Relaxed point defects in Ti3AlC2 (P63/mmc)

Each is one defect in a periodic cell, named by the atoms that it adds and removes. Nearby atoms may have rearranged, and its site needn't be the most stable one. Unless it was free, the lattice is the bulk crystal's, which may come from another functional.

Ag in place of one Ti atom (AgAl18C36Ti53), relaxed in PBEsol:
108
Lattice="-9.1513 0 0 4.5756 -7.9252 0 0 0 18.503" pbc="T T T"
Ti -4.576 -7.908 0.005
Ti -6.086 -5.292 0.005
Ti -3.066 -5.292 0.005
C -3.007 -7.07 1.259
C 3.007 -7.07 1.259
C 0 -7.048 1.265
C -4.576 -4.353 1.259
C -1.538 -4.41 1.275
C 1.538 -4.41 1.275
C -6.098 -1.759 1.265
C -3.054 -1.759 1.265
C 0 -1.747 1.275
Ti -1.526 -6.175 2.335
Ti 1.526 -6.175 2.335
Ti -6.091 -3.518 2.335
Ti -3.06 -3.518 2.335
Ti 0 -3.522 2.334
Ti -7.617 -0.874 2.335
Ti -4.576 -0.881 2.333
Ti -1.534 -0.874 2.335
Ag -4.576 -6.164 2.65
Al 0 -5.278 4.615
Al -4.576 -2.619 4.632
Al -1.52 -2.645 4.615
Al 1.52 -2.645 4.615
Al -6.081 -0.011 4.632
Al -3.07 -0.011 4.632
Al -2.996 -5.252 4.676
Al 2.996 -5.252 4.676
Al 0 -0.063 4.676
Ti -4.576 -6.164 6.922
Ti -1.522 -6.167 6.908
Ti 1.522 -6.167 6.908
Ti -6.1 -3.519 6.908
Ti -3.051 -3.519 6.908
Ti 0 -3.522 6.903
Ti -7.622 -0.882 6.908
Ti -4.576 -0.881 6.907
Ti -1.529 -0.882 6.908
C -3.048 -7.046 7.978
C 0 -7.045 7.979
C 3.048 -7.046 7.978
C -4.576 -4.401 7.978
C -1.525 -4.403 7.977
C 1.525 -4.403 7.977
C -6.101 -1.761 7.979
C -3.051 -1.761 7.979
C 0 -1.761 7.977
Ti -3.049 -5.283 9.253
Ti 0 -5.283 9.252
Ti 3.049 -5.283 9.253
Ti -4.576 -2.641 9.253
Ti -1.524 -2.642 9.252
Ti 1.524 -2.642 9.252
Ti -6.1 0 9.253
Ti -3.051 0 9.253
Ti 0 -0.002 9.253
C -4.576 -6.164 10.533
C -1.525 -6.164 10.533
C 1.525 -6.164 10.533
C -6.101 -3.522 10.533
C -3.05 -3.522 10.533
C 0 -3.522 10.532
C -7.626 -0.881 10.533
C -4.576 -0.881 10.535
C -1.525 -0.881 10.533
Ti -3.05 -7.045 11.598
Ti 0 -7.044 11.598
Ti 3.05 -7.045 11.598
Ti -4.576 -4.403 11.598
Ti -1.525 -4.403 11.597
Ti 1.525 -4.403 11.597
Ti -6.101 -1.761 11.598
Ti -3.05 -1.761 11.598
Ti 0 -1.761 11.597
Al -3.05 -5.283 13.876
Al 0 -5.283 13.873
Al 3.05 -5.283 13.876
Al -4.576 -2.641 13.872
Al -1.525 -2.642 13.873
Al 1.525 -2.642 13.873
Al -6.1 0 13.872
Al -3.051 0 13.872
Al 0 0 13.876
Ti -3.054 -7.043 16.141
Ti 0 -7.04 16.134
Ti 3.054 -7.043 16.141
Ti -4.576 -4.407 16.141
Ti -1.525 -4.403 16.148
Ti 1.525 -4.403 16.148
Ti -6.105 -1.764 16.134
Ti -3.046 -1.764 16.134
Ti 0 -1.761 16.148
C -4.576 -6.164 17.242
C -1.527 -6.163 17.21
C 1.527 -6.163 17.21
C -6.101 -3.525 17.21
C -3.05 -3.525 17.21
C 0 -3.522 17.22
C -7.628 -0.879 17.21
C -4.576 -0.881 17.218
C -1.523 -0.879 17.21
Ti 0 -5.282 18.488
Ti -4.576 -2.636 18.479
Ti -1.524 -2.643 18.488
Ti 1.524 -2.643 18.488
Ti -6.096 -0.003 18.479
Ti -3.055 -0.003 18.479

Ag in place of one Al atom (AgAl17C36Ti54), relaxed in PBEsol:
108
Lattice="-9.1513 0 0 4.5756 -7.9252 0 0 0 18.503" pbc="T T T"
Ti -4.576 -2.642 -0.001
C -3.049 -7.044 1.271
C 0 -7.046 1.274
C 3.049 -7.044 1.271
C -4.576 -4.403 1.276
C -1.526 -4.402 1.274
C 1.526 -4.402 1.274
C -6.101 -1.761 1.276
C -3.051 -1.761 1.276
C 0 -1.763 1.271
Ti -4.576 -6.162 2.326
Ti -1.524 -6.163 2.337
Ti 1.524 -6.163 2.337
Ti -6.103 -3.524 2.346
Ti -3.048 -3.524 2.346
Ti 0 -3.524 2.337
Ti -7.624 -0.882 2.326
Ti -4.576 -0.878 2.346
Ti -1.527 -0.882 2.326
Al -1.557 -7.912 4.626
Al 1.557 -7.912 4.626
Al -3.055 -5.317 4.626
Al 0 -5.283 4.626
Al 3.055 -5.317 4.626
Al -4.576 -2.642 4.626
Al -1.498 -2.621 4.626
Al 1.498 -2.621 4.626
Ag 0 0 4.626
Ti -4.576 -6.162 6.926
Ti -1.524 -6.163 6.915
Ti 1.524 -6.163 6.915
Ti -6.103 -3.524 6.905
Ti -3.048 -3.524 6.905
Ti 0 -3.524 6.915
Ti -7.624 -0.882 6.926
Ti -4.576 -0.878 6.905
Ti -1.527 -0.882 6.926
C -3.049 -7.044 7.98
C 0 -7.046 7.977
C 3.049 -7.044 7.98
C -4.576 -4.403 7.975
C -1.526 -4.402 7.977
C 1.526 -4.402 7.977
C -6.101 -1.761 7.975
C -3.051 -1.761 7.975
C 0 -1.763 7.98
Ti -3.049 -5.281 9.259
Ti 0 -5.283 9.257
Ti 3.049 -5.281 9.259
Ti -4.576 -2.642 9.253
Ti -1.526 -2.644 9.259
Ti 1.526 -2.644 9.259
Ti -6.098 0 9.259
Ti -3.053 0 9.259
Ti 0 0 9.261
C -4.576 -6.163 10.537
C -1.525 -6.164 10.536
C 1.525 -6.164 10.536
C -6.101 -3.522 10.536
C -3.051 -3.522 10.536
C 0 -3.522 10.536
C -7.625 -0.881 10.537
C -4.576 -0.881 10.536
C -1.526 -0.881 10.537
Ti -3.05 -7.044 11.602
Ti 0 -7.044 11.602
Ti 3.05 -7.044 11.602
Ti -4.576 -4.402 11.602
Ti -1.525 -4.403 11.602
Ti 1.525 -4.403 11.602
Ti -6.1 -1.761 11.602
Ti -3.051 -1.761 11.602
Ti 0 -1.762 11.602
Al -6.1 -5.281 13.877
Al -3.051 -5.281 13.877
Al 0 -5.283 13.877
Al -7.624 -2.642 13.877
Al -4.576 -2.642 13.877
Al -1.528 -2.642 13.877
Al -6.099 -0.002 13.877
Al -3.052 -0.002 13.877
Al 0 0 13.877
Ti -3.05 -7.044 16.152
Ti 0 -7.044 16.152
Ti 3.05 -7.044 16.152
Ti -4.576 -4.402 16.152
Ti -1.525 -4.403 16.152
Ti 1.525 -4.403 16.152
Ti -6.1 -1.761 16.152
Ti -3.051 -1.761 16.152
Ti 0 -1.762 16.152
C -4.576 -6.163 17.218
C -1.525 -6.164 17.218
C 1.525 -6.164 17.218
C -6.101 -3.522 17.219
C -3.051 -3.522 17.219
C 0 -3.522 17.218
C -7.625 -0.881 17.218
C -4.576 -0.881 17.219
C -1.526 -0.881 17.218
Ti -3.049 -5.281 18.496
Ti 0 -5.283 18.497
Ti 3.049 -5.281 18.496
Ti -1.526 -2.644 18.496
Ti 1.526 -2.644 18.496
Ti -6.098 0 18.496
Ti -3.053 0 18.496
Ti 0 0 18.494

Ag in place of one C atom (AgAl18C35Ti54), relaxed in PBEsol:
108
Lattice="-9.1513 0 0 4.5756 -7.9252 0 0 0 18.503" pbc="T T T"
Ti -4.576 -7.923 -0.001
Ti -1.53 -7.922 0.008
Ti 1.53 -7.922 0.008
Ti -6.099 -5.284 -0.001
Ti -3.052 -5.284 -0.001
Ti 0 -5.283 0.004
Ti -4.576 -2.648 0.008
Ti -1.524 -2.642 0.004
Ti 1.524 -2.642 0.004
C -3.051 -7.044 1.279
C 0 -7.043 1.282
C 3.051 -7.044 1.279
C -4.576 -4.403 1.279
C -1.525 -4.403 1.278
C 1.525 -4.403 1.278
C -6.102 -1.762 1.282
C -3.049 -1.762 1.282
C 0 -1.761 1.278
Ti -4.576 -6.164 2.343
Ti -1.527 -6.163 2.344
Ti 1.527 -6.163 2.344
Ti -6.101 -3.524 2.344
Ti -3.05 -3.524 2.344
Ti 0 -3.522 2.341
Ti -7.628 -0.88 2.344
Ti -4.576 -0.881 2.344
Ti -1.523 -0.88 2.344
Al -4.576 -7.916 4.612
Al -1.527 -7.924 4.606
Al 1.527 -7.924 4.606
Al -6.093 -5.288 4.612
Al -3.058 -5.288 4.612
Al 0 -5.285 4.609
Al -7.625 -2.641 4.609
Al -4.576 -2.643 4.606
Al -1.526 -2.641 4.609
Ti -4.576 -6.164 6.896
Ti -1.52 -6.177 6.866
Ti 1.52 -6.177 6.866
Ti -6.092 -3.511 6.866
Ti -3.059 -3.511 6.866
Ti 0 -3.522 6.872
Ti -7.612 -0.879 6.866
Ti -4.576 -0.881 6.864
Ti -1.539 -0.879 6.866
C 0 -7.045 7.938
C -1.529 -4.405 7.936
C 1.529 -4.405 7.936
C -6.1 -1.761 7.938
C -3.051 -1.761 7.938
C 0 -1.757 7.936
C -3.055 -7.042 7.963
C 3.055 -7.042 7.963
C -4.576 -4.408 7.963
Ti 0 -5.282 9.221
Ti -2.982 -5.244 9.181
Ti 2.982 -5.244 9.181
Ti -4.576 -2.628 9.208
Ti -1.524 -2.643 9.221
Ti 1.524 -2.643 9.221
Ti 0 -0.079 9.181
Ti -6.089 -0.007 9.208
Ti -3.062 -0.007 9.208
C -1.516 -6.159 10.488
C 1.516 -6.159 10.488
C -6.11 -3.517 10.488
C -3.042 -3.517 10.488
C 0 -3.522 10.51
C -7.625 -0.891 10.488
C -4.576 -0.881 10.495
C -1.526 -0.891 10.488
Ag -4.576 -6.164 11.219
Ti 0 -7.041 11.57
Ti -1.53 -4.405 11.574
Ti 1.53 -4.405 11.574
Ti -6.104 -1.763 11.57
Ti -3.048 -1.763 11.57
Ti 0 -1.756 11.574
Ti -2.642 -7.28 11.767
Ti 2.642 -7.28 11.767
Ti -4.576 -3.932 11.767
Al -3.037 -5.276 13.874
Al 0 -5.308 13.852
Al 3.037 -5.276 13.874
Al -7.605 -2.629 13.852
Al -1.547 -2.629 13.852
Al 0 -0.016 13.874
Al -4.576 -2.553 13.993
Al -6.024 -0.044 13.993
Al -3.127 -0.044 13.993
Ti -3.053 -7.043 16.147
Ti 3.053 -7.043 16.147
Ti -4.576 -4.406 16.147
Ti 0 -7.046 16.188
Ti -1.523 -4.402 16.16
Ti 1.523 -4.402 16.16
Ti -6.1 -1.76 16.188
Ti -3.052 -1.76 16.188
Ti 0 -1.764 16.16
C -4.576 -6.164 17.22
C -1.531 -6.161 17.229
C 1.531 -6.161 17.229
C -6.101 -3.529 17.229
C -3.051 -3.529 17.229
C 0 -3.522 17.225
C -7.632 -0.877 17.229
C -1.52 -0.877 17.229
C -4.576 -0.881 17.255
